Relaxed crystal structures

NaZnSiO3(OH) (P212121), relaxed in r2SCAN:
{"group": "P2_12_12_1", "cell": {"a": 5.144, "b": 7.647, "c": 9.358}, "sites": [["Na", "4a", 0.0263, 0.2084, 0.3341], ["Zn", "4a", 0.0224, 0.1101, 0.9896], ["H", "4a", 0.0253, 0.2816, 0.6231], ["Si", "4a", 0.0111, 0.4854, 0.8388], ["O", "4a", 0.0816, 0.9627, 0.8261], ["O", "4a", 0.107, 0.1685, 0.591], ["O", "4a", 0.132, 0.8321, 0.5689], ["O", "4a", 0.1753, 0.5185, 0.3503]]}

Na2ZnSiO4 (Pc), relaxed in r2SCAN:
{"group": "Pn", "cell": {"a": 6.996, "b": 5.446, "c": 5.234, "beta": 90.2}, "sites": [["Si", "2a", 0.125, 0.8128, 0], ["Zn", "2a", 0.3724, 0.3119, -0.0043], ["Na", "2a", 0.1231, 0.1779, 0.4814], ["Na", "2a", 0.3782, 0.6837, 0.486], ["O", "2a", 0.0982, 0.7896, 0.3096], ["O", "2a", 0.4311, 0.2907, 0.3619], ["O", "2a", 0.1525, 0.1024, 0.9212], ["O", "2a", 0.3169, 0.6583, 0.9181]]}

Li5NbSi2O9·H2O (P1), relaxed in r2SCAN:
{"group": "P1", "cell": {"a": 6.669, "b": 6.714, "c": 4.203, "alpha": 88.08, "beta": 88.66, "gamma": 90.14}, "sites": [["Nb", "1a", 0, 0, 0.313], ["O", "1a", -0.0055, -0.0051, 0.7526], ["Si", "1a", 0.5013, 0.0115, 0.0575], ["Si", "1a", 0.0116, 0.5037, 0.0686], ["O", "1a", 0.2977, 0.0277, 0.2916], ["O", "1a", 0.7074, 0.991, 0.2787], ["O", "1a", 0.9937, 0.2988, 0.3033], ["O", "1a", 0.0287, 0.708, 0.286], ["O", "1a", 0.5188, 0.2032, 0.8268], ["O", "1a", 0.4807, 0.8009, 0.8902], ["O", "1a", 0.2036, 0.4879, 0.8401], ["O", "1a", 0.7997, 0.5157, 0.8946], ["Li", "1a", 0.287, 0.2734, 0.5739], ["Li", "1a", 0.7729, 0.2768, 0.667], ["Li", "1a", 0.2555, 0.7398, 0.6488], ["Li", "1a", 0.7107, 0.7372, 0.6405], ["Li", "1a", 0.4868, 0.4806, 0.8632], ["O", "1a", 0.5373, 0.5497, 0.3633], ["H", "1a", 0.4892, 0.6604, 0.216], ["H", "1a", 0.6564, 0.5125, 0.2279]]}

Na2TiSi2O7·2H2O (C2), relaxed in r2SCAN:
{"group": "C2", "cell": {"a": 14.197, "b": 7.381, "c": 7.123, "beta": 89.8}, "sites": [["Ti", "4c", 0.2453, 0.272, 0.4982], ["O", "4c", 0.2948, -0.0045, 0.5177], ["Si", "4c", 0.1215, -0.0003, 0.2154], ["Si", "4c", 0.1038, 0.0004, 0.7613], ["O", "4c", 0.0102, -0.0013, 0.2772], ["O", "4c", 0.1274, -0.0008, -0.0147], ["O", "4c", 0.1701, 0.1833, 0.2842], ["O", "4c", 0.1714, 0.8174, 0.2851], ["O", "4c", 0.1429, 0.1881, 0.6773], ["O", "4c", 0.1442, 0.8141, 0.6754], ["Na", "4c", 0.2502, 0.2483, -0.0017], ["Na", "2b", 0, 0.2714, 0.5], ["Na", "2b", 0, 0.7316, 0.5], ["O", "4c", 0.1353, 0.5028, 0.905], ["H", "4c", 0.1294, 0.6036, 0.8157], ["H", "4c", 0.127, 0.3987, 0.8211], ["O", "4c", 0.0432, 0.5026, 0.2961], ["H", "4c", 0.1087, 0.5035, 0.3447], ["H", "4c", 0.0514, 0.5041, 0.1614]]}

NaNbSi2O7·3H2O (P1), relaxed in r2SCAN:
{"group": "P1", "cell": {"a": 8.01, "b": 7.646, "c": 7.279, "alpha": 91.45, "beta": 89.35, "gamma": 118.25}, "sites": [["Nb", "1a", 0.4912, 0.5176, 0.4992], ["Nb", "1a", -0.4733, 0.0382, 0.5004], ["O", "1a", 0.6158, 0.3011, 0.5064], ["O", "1a", -0.5975, -0.3074, 0.4994], ["Si", "1a", 0.2377, 0.1006, 0.2172], ["Si", "1a", -0.2217, -0.1044, 0.7835], ["Si", "1a", 0.2311, 0.1168, 0.7761], ["Si", "1a", -0.2168, -0.129, 0.2226], ["O", "1a", 0.012, -0.0306, 0.2612], ["O", "1a", 0.0044, 0.0055, 0.7336], ["O", "1a", 0.2718, 0.123, -0.0043], ["O", "1a", -0.2468, -0.1425, 1.0023], ["O", "1a", 0.3127, 0.3164, 0.3173], ["O", "1a", -0.3186, 0.0238, 0.7122], ["O", "1a", 0.3523, 0.9916, 0.2937], ["O", "1a", -0.3075, 0.679, 0.6808], ["O", "1a", 0.3276, 0.3415, 0.7018], ["O", "1a", -0.2895, 0.0102, 0.3289], ["O", "1a", 0.3133, 0.9832, 0.6732], ["O", "1a", -0.3186, 0.6465, 0.2994], ["Na", "1a", 0.0062, 0.2977, 0.3551], ["Na", "1a", -0.0087, 0.6845, 0.589], ["O", "1a", 0.3217, 0.6198, 0.9861], ["H", "1a", 0.3087, 0.7164, 0.9131], ["H", "1a", 0.3931, 0.5723, 0.9117], ["O", "1a", -0.3168, 0.3629, 0.0469], ["H", "1a", -0.3343, 0.4436, 0.144], ["H", "1a", -0.4421, 0.2679, 0.0049], ["O", "1a", 0.0641, 0.6076, 0.3], ["H", "1a", 0.2007, 0.6869, 0.3049], ["H", "1a", 0.0351, 0.6332, 0.1772], ["O", "1a", -0.0004, 0.3956, 0.6515], ["H", "1a", -0.1078, 0.2834, 0.7063], ["H", "1a", 0.1099, 0.3987, 0.7082], ["O", "1a", -0.0032, 0.6738, -0.0632], ["H", "1a", -0.0297, 0.7805, -0.0283], ["H", "1a", -0.1293, 0.5567, 0.9377], ["O", "1a", -0.0113, 0.2777, 0.0346], ["H", "1a", 0.0977, 0.4091, 0.016], ["H", "1a", -0.1234, 0.2962, 0.0354]]}

NaTaSi2O7·3H2O (P1), relaxed in r2SCAN:
{"group": "P1", "cell": {"a": 7.994, "b": 7.51, "c": 7.288, "alpha": 91.27, "beta": 89.49, "gamma": 117.55}, "sites": [["Ta", "1a", 0.494, 0.511, 0.4992], ["Ta", "1a", -0.4831, 0.0252, 0.4996], ["O", "1a", 0.6023, 0.3009, 0.5071], ["O", "1a", -0.5912, -0.2967, 0.4968], ["Si", "1a", 0.2351, 0.1031, 0.2152], ["Si", "1a", -0.2257, -0.1046, 0.7852], ["Si", "1a", 0.2249, 0.1164, 0.7751], ["Si", "1a", -0.2169, -0.1274, 0.2239], ["O", "1a", 0.0111, -0.0289, 0.2632], ["O", "1a", -0.001, 0.0062, 0.7322], ["O", "1a", 0.2669, 0.1231, -0.006], ["O", "1a", -0.2463, -0.1399, 0.0041], ["O", "1a", 0.3101, 0.3216, 0.3153], ["O", "1a", -0.3237, 0.026, 0.7136], ["O", "1a", 0.3513, 0.9928, 0.291], ["O", "1a", -0.311, 0.6762, 0.6837], ["O", "1a", 0.3204, 0.3436, 0.6996], ["O", "1a", -0.2902, 0.0142, 0.3301], ["O", "1a", 0.3062, 0.9796, 0.6715], ["O", "1a", -0.3167, 0.6461, 0.3019], ["Na", "1a", 0.0018, 0.2947, 0.3614], ["Na", "1a", -0.0114, 0.6915, 0.5828], ["O", "1a", 0.3246, 0.624, 0.9835], ["H", "1a", 0.3033, 0.7182, 0.9118], ["H", "1a", 0.383, 0.5667, 0.9009], ["O", "1a", -0.3156, 0.3605, 0.0423], ["H", "1a", -0.3349, 0.4395, 0.1408], ["H", "1a", -0.4392, 0.2616, 0.0017], ["O", "1a", 0.0675, 0.6079, 0.3017], ["H", "1a", 0.2039, 0.6735, 0.3123], ["H", "1a", 0.0465, 0.64, 0.1781], ["O", "1a", -0.0104, 0.3985, 0.6538], ["H", "1a", -0.1194, 0.2858, 0.7058], ["H", "1a", 0.0978, 0.3988, 0.7129], ["O", "1a", -0.0005, 0.6778, -0.0593], ["H", "1a", -0.0311, 0.7836, -0.0239], ["H", "1a", -0.1245, 0.5588, 0.9364], ["O", "1a", -0.007, 0.2802, 0.0371], ["H", "1a", 0.1015, 0.4129, 0.0212], ["H", "1a", -0.119, 0.2999, 0.0375]]}

NaTaSi2O7·3H2O (P1), no spin, relaxed in r2SCAN:
{"group": "P1", "cell": {"a": 8.027, "b": 7.464, "c": 7.213, "alpha": 90.82, "beta": 89.8, "gamma": 116.77}, "sites": [["Ta", "1a", 0.494, 0.511, 0.4992], ["Ta", "1a", -0.5187, 0.0042, 0.5019], ["O", "1a", 0.5778, 0.3118, 0.5076], ["O", "1a", -0.6064, -0.2778, 0.4975], ["Si", "1a", 0.2095, 0.1234, 0.224], ["Si", "1a", -0.2352, -0.0931, 0.7791], ["Si", "1a", 0.2081, 0.1399, 0.7759], ["Si", "1a", -0.2319, -0.107, 0.2238], ["O", "1a", -0.0105, -0.0014, 0.2791], ["O", "1a", -0.0146, 0.0315, 0.7236], ["O", "1a", 0.2278, 0.1273, -0.0008], ["O", "1a", -0.2569, -0.1096, 0.0015], ["O", "1a", 0.2895, 0.3428, 0.3191], ["O", "1a", -0.3382, 0.0359, 0.7059], ["O", "1a", 0.3206, 1.0018, 0.294], ["O", "1a", -0.3266, 0.6864, 0.6849], ["O", "1a", 0.3006, 0.366, 0.6999], ["O", "1a", -0.3184, 0.0303, 0.3206], ["O", "1a", 0.3016, 1.006, 0.6881], ["O", "1a", -0.3363, 0.6652, 0.2983], ["Na", "1a", -0.024, 0.2668, 0.4786], ["Na", "1a", 0.4924, 0.0175, 0.002], ["O", "1a", 0.3317, 0.6736, 0.9767], ["H", "1a", 0.2138, 0.681, 0.963], ["H", "1a", 0.3345, 0.5852, 0.8781], ["O", "1a", -0.352, 0.3508, 0.0418], ["H", "1a", -0.3591, 0.4605, 0.1087], ["H", "1a", -0.2318, 0.3586, 0.0771], ["O", "1a", 0.0389, 0.5765, 0.3638], ["H", "1a", 0.1743, 0.648, 0.3779], ["H", "1a", 0.0081, 0.6328, 0.2563], ["O", "1a", -0.0843, 0.477, 0.7044], ["H", "1a", -0.2192, 0.4119, 0.6862], ["H", "1a", -0.0379, 0.561, 0.5941], ["O", "1a", 0.0065, 0.7034, 0.0075], ["H", "1a", 0.0422, 0.8416, -0.0199], ["H", "1a", -0.053, 0.6249, 0.8943], ["O", "1a", -0.022, 0.3151, 0.0342], ["H", "1a", 0.0926, 0.4183, 0.0864], ["H", "1a", -0.0213, 0.3549, -0.0933]]}

NaNbSi2O7·3H2O (P1), relaxed in r2SCAN:
{"group": "P1", "cell": {"a": 8.026, "b": 7.594, "c": 7.187, "alpha": 90.97, "beta": 89.5, "gamma": 117.29}, "sites": [["Nb", "1a", 0.499, 0.503, 0.4992], ["Nb", "1a", -0.5294, -0.0118, 0.5018], ["O", "1a", 0.5816, 0.3189, 0.503], ["O", "1a", -0.6166, -0.2776, 0.5007], ["Si", "1a", 0.2034, 0.1227, 0.2287], ["Si", "1a", -0.2335, -0.0881, 0.7736], ["Si", "1a", 0.2106, 0.1464, 0.779], ["Si", "1a", -0.239, -0.1094, 0.2201], ["O", "1a", -0.0184, -0.0032, 0.2815], ["O", "1a", -0.0114, 0.041, 0.7204], ["O", "1a", 0.2237, 0.1279, 0.0031], ["O", "1a", -0.2563, -0.1075, -0.0034], ["O", "1a", 0.2823, 0.3386, 0.3258], ["O", "1a", -0.3378, 0.0372, 0.7014], ["O", "1a", 0.3139, 0.0029, 0.2979], ["O", "1a", -0.322, 0.6949, 0.6769], ["O", "1a", 0.3089, 0.3718, 0.7084], ["O", "1a", -0.3285, 0.0242, 0.3142], ["O", "1a", 0.3046, 0.0147, 0.692], ["O", "1a", -0.345, 0.6643, 0.2911], ["Na", "1a", -0.0353, 0.2646, 0.4741], ["Na", "1a", 0.4913, 0.0201, 0.0035], ["O", "1a", 0.3332, 0.6783, 0.9787], ["H", "1a", 0.2139, 0.6821, 0.965], ["H", "1a", 0.3372, 0.59, 0.8814], ["O", "1a", -0.3524, 0.3518, 0.0369], ["H", "1a", -0.3616, 0.4603, 0.1007], ["H", "1a", -0.2325, 0.3616, 0.0757], ["O", "1a", 0.0276, 0.5742, 0.3642], ["H", "1a", 0.1634, 0.6443, 0.3781], ["H", "1a", -0.0012, 0.6308, 0.2564], ["O", "1a", -0.0836, 0.4766, 0.7089], ["H", "1a", -0.2196, 0.4072, 0.703], ["H", "1a", -0.0472, 0.5544, 0.5942], ["O", "1a", 0.0075, 0.7068, 0.0089], ["H", "1a", 0.0456, 0.8435, -0.019], ["H", "1a", -0.05, 0.629, 0.8948], ["O", "1a", -0.0213, 0.3187, 0.0381], ["H", "1a", 0.0946, 0.4199, 0.0903], ["H", "1a", -0.0173, 0.3561, -0.0908]]}

SrTiSi2O7·3H2O (P1), relaxed in r2SCAN:
{"group": "P1", "cell": {"a": 8.014, "b": 7.926, "c": 7.134, "alpha": 91.04, "beta": 88.5, "gamma": 119.99}, "sites": [["Ti", "1a", 0.499, 0.503, 0.4992], ["Ti", "1a", -0.5694, -0.0021, 0.5119], ["O", "1a", 0.5837, 0.3442, 0.4874], ["O", "1a", -0.691, -0.249, 0.5306], ["Si", "1a", 0.177, 0.1456, 0.2514], ["Si", "1a", -0.2517, -0.0687, 0.7605], ["Si", "1a", 0.2062, 0.1798, 0.7926], ["Si", "1a", -0.2824, -0.1086, 0.2233], ["O", "1a", -0.0574, 0.0184, 0.2885], ["O", "1a", -0.0191, 0.0918, 0.73], ["O", "1a", 0.2085, 0.1763, 0.023], ["O", "1a", -0.2781, -0.0868, -0.0081], ["O", "1a", 0.2523, 0.3475, 0.3623], ["O", "1a", -0.3577, 0.0493, 0.6954], ["O", "1a", 0.2803, 0.026, 0.3122], ["O", "1a", -0.3177, 0.7282, 0.6579], ["O", "1a", 0.3307, 0.4009, 0.7251], ["O", "1a", -0.3801, 0.0156, 0.3042], ["O", "1a", 0.2916, 0.0456, 0.7174], ["O", "1a", -0.3868, 0.666, 0.2738], ["Sr", "1a", -0.0754, 0.3212, 0.4675], ["Sr", "1a", 0.4261, -0.0011, 0.0115], ["O", "1a", 0.28, 0.6515, 0.9007], ["H", "1a", 0.2522, 0.6782, 0.7741], ["H", "1a", 0.3288, 0.5621, 0.8622], ["O", "1a", -0.3659, 0.3762, 0.0364], ["H", "1a", -0.3904, 0.4704, 0.1041], ["H", "1a", -0.2447, 0.3953, 0.0851], ["O", "1a", -0.0275, 0.6386, 0.3744], ["H", "1a", 0.1057, 0.7152, 0.4168], ["H", "1a", -0.0254, 0.6884, 0.2502], ["O", "1a", -0.1111, 0.5262, 0.7367], ["H", "1a", -0.2329, 0.4536, 0.8071], ["H", "1a", -0.1373, 0.6041, 0.6504], ["O", "1a", 0.0265, 0.7715, 0.0156], ["H", "1a", -0.0473, 0.8357, 0], ["H", "1a", -0.0123, 0.6789, 0.9085], ["O", "1a", -0.0373, 0.3657, 0.0926], ["H", "1a", 0.0774, 0.4759, 0.0339], ["H", "1a", -0.0574, 0.2535, 0.0197]]}

CaTiSi2O7·3H2O (P1), relaxed in r2SCAN:
{"group": "P1", "cell": {"a": 7.96, "b": 7.523, "c": 7.167, "alpha": 90.41, "beta": 90.94, "gamma": 117.28}, "sites": [["Ti", "1a", 0.499, 0.503, 0.4992], ["Ti", "1a", -0.5261, -0.0096, 0.5002], ["O", "1a", 0.5794, 0.3242, 0.5102], ["O", "1a", -0.6115, -0.2657, 0.4935], ["Si", "1a", 0.2144, 0.1274, 0.2215], ["Si", "1a", -0.2445, -0.0992, 0.7745], ["Si", "1a", 0.208, 0.1426, 0.7667], ["Si", "1a", -0.238, -0.1136, 0.2284], ["O", "1a", -0.0091, -0.0032, 0.276], ["O", "1a", -0.0209, 0.0256, 0.7185], ["O", "1a", 0.2341, 0.1362, -0.0062], ["O", "1a", -0.2659, -0.1058, 0.0019], ["O", "1a", 0.2791, 0.3427, 0.3161], ["O", "1a", -0.3409, 0.0388, 0.7098], ["O", "1a", 0.3312, 0.0088, 0.2789], ["O", "1a", -0.3333, 0.6797, 0.6903], ["O", "1a", 0.2793, 0.363, 0.6849], ["O", "1a", -0.3097, 0.0365, 0.3224], ["O", "1a", 0.3082, 0.0128, 0.6934], ["O", "1a", -0.3417, 0.6597, 0.2946], ["Ca", "1a", -0.0079, 0.2822, 0.4663], ["Ca", "1a", 0.491, 0.0261, -0.009], ["O", "1a", 0.3151, 0.6754, 0.937], ["H", "1a", 0.1935, 0.6732, 0.911], ["H", "1a", 0.3289, 0.5888, 0.8423], ["O", "1a", -0.3372, 0.368, 0.0665], ["H", "1a", -0.3555, 0.4634, 0.1484], ["H", "1a", -0.2194, 0.3706, 0.1105], ["O", "1a", 0.0469, 0.5904, 0.3511], ["H", "1a", 0.1837, 0.6663, 0.3834], ["H", "1a", 0.0256, 0.6498, 0.2392], ["O", "1a", -0.0995, 0.4523, 0.6907], ["H", "1a", -0.2332, 0.4018, 0.6415], ["H", "1a", -0.0377, 0.5863, 0.6417], ["O", "1a", -0.0031, 0.7094, -0.0055], ["H", "1a", 0.0092, 0.8407, -0.0271], ["H", "1a", -0.1228, 0.6147, 0.937], ["O", "1a", -0.0188, 0.3227, 0.0367], ["H", "1a", 0.1086, 0.4248, 0.067], ["H", "1a", -0.0431, 0.3552, -0.089]]}

LiNbSi2O7·3H2O (P1), relaxed in r2SCAN:
{"group": "P1", "cell": {"a": 8.012, "b": 7.551, "c": 7.121, "alpha": 89.86, "beta": 90.89, "gamma": 118.02}, "sites": [["Nb", "1a", 0.499, 0.503, 0.4992], ["Nb", "1a", -0.5326, -0.0121, 0.4933], ["O", "1a", 0.5812, 0.3149, 0.5205], ["O", "1a", -0.6118, -0.2804, 0.476], ["Si", "1a", 0.227, 0.1433, 0.2004], ["Si", "1a", -0.2637, -0.1072, 0.7974], ["Si", "1a", 0.1776, 0.1159, 0.7505], ["Si", "1a", -0.2143, -0.0809, 0.2496], ["O", "1a", 0.0144, 0.0512, 0.2851], ["O", "1a", -0.0506, 0.0033, 0.7121], ["O", "1a", 0.2256, 0.1244, -0.026], ["O", "1a", -0.2512, -0.1198, 0.025], ["O", "1a", 0.3455, 0.373, 0.2689], ["O", "1a", -0.3755, 0.013, 0.7306], ["O", "1a", 0.3229, 0.0107, 0.2825], ["O", "1a", -0.3718, 0.663, 0.7233], ["O", "1a", 0.2579, 0.3316, 0.6477], ["O", "1a", -0.2972, 0.0542, 0.3475], ["O", "1a", 0.2761, -0.013, 0.6691], ["O", "1a", -0.2955, 0.7, 0.3444], ["Li", "1a", -0.0184, 0.2692, 0.4823], ["Li", "1a", 0.4481, 0.0232, -0.0798], ["O", "1a", 0.331, 0.7406, 0.9922], ["H", "1a", 0.2002, 0.7161, 0.9883], ["H", "1a", 0.3378, 0.6413, 0.9123], ["O", "1a", -0.3738, 0.2828, 0.0078], ["H", "1a", -0.3818, 0.3736, 0.0975], ["H", "1a", -0.2494, 0.2896, 0.0256], ["O", "1a", 0.0498, 0.5117, 0.3179], ["H", "1a", 0.1843, 0.6059, 0.3371], ["H", "1a", -0.0025, 0.5762, 0.2343], ["O", "1a", -0.0762, 0.4575, 0.6736], ["H", "1a", -0.211, 0.4006, 0.6354], ["H", "1a", -0.0099, 0.5632, 0.5838], ["O", "1a", -0.0369, 0.6708, 0.0043], ["H", "1a", -0.1089, 0.7433, 0.0154], ["H", "1a", -0.0871, 0.5889, 0.891], ["O", "1a", -0.0265, 0.2965, -0.0074], ["H", "1a", 0.0465, 0.3881, 0.0932], ["H", "1a", -0.0021, 0.3719, -0.1233]]}

Zn4Si2O7(OH)2·H2O (Imm2), relaxed in r2SCAN:
{"group": "Imm2", "cell": {"a": 8.423, "b": 10.719, "c": 5.089}, "sites": [["Zn", "8e", 0.2029, 0.1623, 0], ["Si", "4d", 0, 0.1465, 0.507], ["O", "8e", 0.1599, 0.2061, 0.6343], ["O", "4d", 0, 0.165, 0.1911], ["O", "4c", 0.3041, 0, 0.0277], ["O", "2a", 0, 0, 0.5937], ["O", "2b", 0.5, 0, 0.527], ["H", "4c", 0.3777, 0, 0.1736], ["H", "4c", 0.411, 0, 0.6481]]}

NaNbSi2O7·3H2O (P1), relaxed in PBE0:
{"group": "P1", "cell": {"a": 8.04, "b": 7.638, "c": 7.188, "alpha": 90.87, "beta": 89.6, "gamma": 117.51}, "sites": [["Nb", "1a", 0.499, 0.5, 0.4992], ["Nb", "1a", -0.529, -0.0146, 0.5015], ["O", "1a", 0.5827, 0.3217, 0.5043], ["O", "1a", -0.6175, -0.2759, 0.4998], ["Si", "1a", 0.2053, 0.1223, 0.2277], ["Si", "1a", -0.235, -0.0917, 0.774], ["Si", "1a", 0.2105, 0.1428, 0.7774], ["Si", "1a", -0.239, -0.1103, 0.2209], ["O", "1a", -0.0171, -0.002, 0.2792], ["O", "1a", -0.0124, 0.0337, 0.7212], ["O", "1a", 0.225, 0.126, 0.0018], ["O", "1a", -0.2576, -0.1098, -0.0028], ["O", "1a", 0.2855, 0.3378, 0.3235], ["O", "1a", -0.3372, 0.0339, 0.6994], ["O", "1a", 0.316, 0.0048, 0.2994], ["O", "1a", -0.3275, 0.6918, 0.6785], ["O", "1a", 0.3058, 0.3664, 0.704], ["O", "1a", -0.3283, 0.0221, 0.3153], ["O", "1a", 0.3077, 0.0155, 0.6906], ["O", "1a", -0.3444, 0.6652, 0.2943], ["Na", "1a", -0.0328, 0.2632, 0.474], ["Na", "1a", 0.4927, 0.0201, 0.0027], ["O", "1a", 0.3328, 0.6777, 0.977], ["H", "1a", 0.2141, 0.6815, 0.9644], ["H", "1a", 0.3374, 0.5916, 0.8792], ["O", "1a", -0.3505, 0.3504, 0.0402], ["H", "1a", -0.358, 0.4581, 0.1048], ["H", "1a", -0.2299, 0.36, 0.0743], ["O", "1a", 0.0307, 0.571, 0.3616], ["H", "1a", 0.166, 0.6413, 0.3771], ["H", "1a", 0.0025, 0.6258, 0.2528], ["O", "1a", -0.0835, 0.4785, 0.7053], ["H", "1a", -0.2188, 0.4105, 0.6939], ["H", "1a", -0.0424, 0.5542, 0.5903], ["O", "1a", 0.0099, 0.7051, 0.0067], ["H", "1a", 0.046, 0.841, -0.018], ["H", "1a", -0.0482, 0.6293, 0.8928], ["O", "1a", -0.0216, 0.318, 0.0308], ["H", "1a", 0.0953, 0.4163, 0.0825], ["H", "1a", -0.0196, 0.3572, -0.0968]]}

NaNbSi2O7·3H2O (Cc), relaxed in r2SCAN:
{"group": "Cc", "cell": {"a": 14.252, "b": 7.58, "c": 14.414, "beta": 90.19}, "sites": [["Nb", "4a", 0.2495, 0.2235, 0.2496], ["Nb", "4a", -0.2624, 0.2231, 0.2449], ["O", "4a", 0.2934, -0.0008, 0.2474], ["O", "4a", -0.3059, -0.0011, 0.2473], ["Si", "4a", 0.1012, 0.0028, 0.1117], ["Si", "4a", -0.1161, -0.0027, 0.3836], ["Si", "4a", 0.1062, -0.0143, 0.3877], ["Si", "4a", -0.1208, -0.0082, 0.1059], ["O", "4a", -0.0104, 0.0063, 0.1369], ["O", "4a", -0.0045, -0.0086, 0.3579], ["O", "4a", 0.1132, -0.0029, -0.0001], ["O", "4a", -0.1288, -0.0291, -0.0059], ["O", "4a", 0.1475, 0.1762, 0.1575], ["O", "4a", -0.1554, 0.1696, 0.329], ["O", "4a", 0.1507, -0.1744, 0.1511], ["O", "4a", -0.1707, 0.8207, 0.352], ["O", "4a", 0.1532, 0.1642, 0.3469], ["O", "4a", -0.1747, 0.1687, 0.1388], ["O", "4a", 0.1569, -0.1891, 0.3487], ["O", "4a", -0.1653, 0.8174, 0.1539], ["Na", "4a", -0.0038, 0.2581, 0.2514], ["Na", "4a", 0.2381, -0.2517, -0.0041], ["O", "4a", 0.1578, 0.4889, -0.0246], ["H", "4a", 0.101, 0.5432, -0.0486], ["H", "4a", 0.1674, 0.3854, -0.0629], ["O", "4a", -0.1724, 0.5097, 0.0122], ["H", "4a", -0.1797, 0.5814, 0.0672], ["H", "4a", -0.1204, 0.4269, 0.0251], ["O", "4a", 0.0256, 0.5011, 0.1529], ["H", "4a", 0.0932, 0.5011, 0.1623], ["H", "4a", 0.0145, 0.5873, 0.1035], ["O", "4a", -0.0252, 0.5304, 0.3316], ["H", "4a", -0.0929, 0.5247, 0.3234], ["H", "4a", -0.0039, 0.5798, 0.2729], ["O", "4a", -0.0042, 0.6809, -0.0052], ["H", "4a", -0.0031, 0.8073, -0.009], ["H", "4a", -0.0688, 0.6468, -0.0196], ["O", "4a", -0.025, 0.2967, -0.0044], ["H", "4a", 0.0225, 0.3471, 0.0359], ["H", "4a", -0.0153, 0.3498, -0.0658]]}

NaNbSi2O7·3H2O (P1), relaxed in r2SCAN:
{"group": "P1", "cell": {"a": 8.091, "b": 7.463, "c": 7.184, "alpha": 90.09, "beta": 89.91, "gamma": 116.59}, "sites": [["Nb", "1a", 0.498, 0.505, 0.4992], ["Nb", "1a", -0.5171, -0.0015, 0.4971], ["O", "1a", 0.5883, 0.3189, 0.4966], ["O", "1a", -0.603, -0.2746, 0.4953], ["Si", "1a", 0.2094, 0.127, 0.2216], ["Si", "1a", -0.231, -0.0968, 0.78], ["Si", "1a", 0.2049, 0.1333, 0.7701], ["Si", "1a", -0.2199, -0.0914, 0.2306], ["O", "1a", -0.0029, -0.0033, 0.2904], ["O", "1a", -0.0141, 0.0146, 0.7198], ["O", "1a", 0.2199, 0.1189, -0.0046], ["O", "1a", -0.2404, -0.0977, 0.0057], ["O", "1a", 0.3123, 0.3534, 0.3014], ["O", "1a", -0.3364, 0.031, 0.7059], ["O", "1a", 0.3259, 0.0094, 0.2925], ["O", "1a", -0.3316, 0.6763, 0.7014], ["O", "1a", 0.3052, 0.3611, 0.6949], ["O", "1a", -0.3179, 0.0416, 0.3102], ["O", "1a", 0.3088, 0.0094, 0.6836], ["O", "1a", -0.3232, 0.682, 0.3127], ["Na", "1a", -0.1855, 0.4308, 0.2419], ["Na", "1a", 0.4967, 0.0262, -0.0041], ["O", "1a", 0.3389, 0.6827, -0.0302], ["H", "1a", 0.219, 0.6856, -0.0212], ["H", "1a", 0.3293, 0.5993, -0.1372], ["O", "1a", -0.3961, 0.3825, -0.0023], ["H", "1a", -0.474, 0.4335, 0.0571], ["H", "1a", -0.3508, 0.4662, -0.1124], ["O", "1a", 0.0297, 0.6238, 0.4505], ["H", "1a", 0.1597, 0.6511, 0.4487], ["H", "1a", 0.03, 0.7534, 0.4431], ["O", "1a", -0.0865, 0.4186, 0.7579], ["H", "1a", -0.1877, 0.2894, 0.7243], ["H", "1a", -0.0433, 0.4951, 0.641], ["O", "1a", 0.0062, 0.6896, 0.0172], ["H", "1a", 0.0207, 0.8205, -0.016], ["H", "1a", -0.0517, 0.6008, -0.0896], ["O", "1a", 0.0122, 0.33, 0.0916], ["H", "1a", 0.1357, 0.4269, 0.1269], ["H", "1a", 0.0019, 0.3576, -0.0395]]}
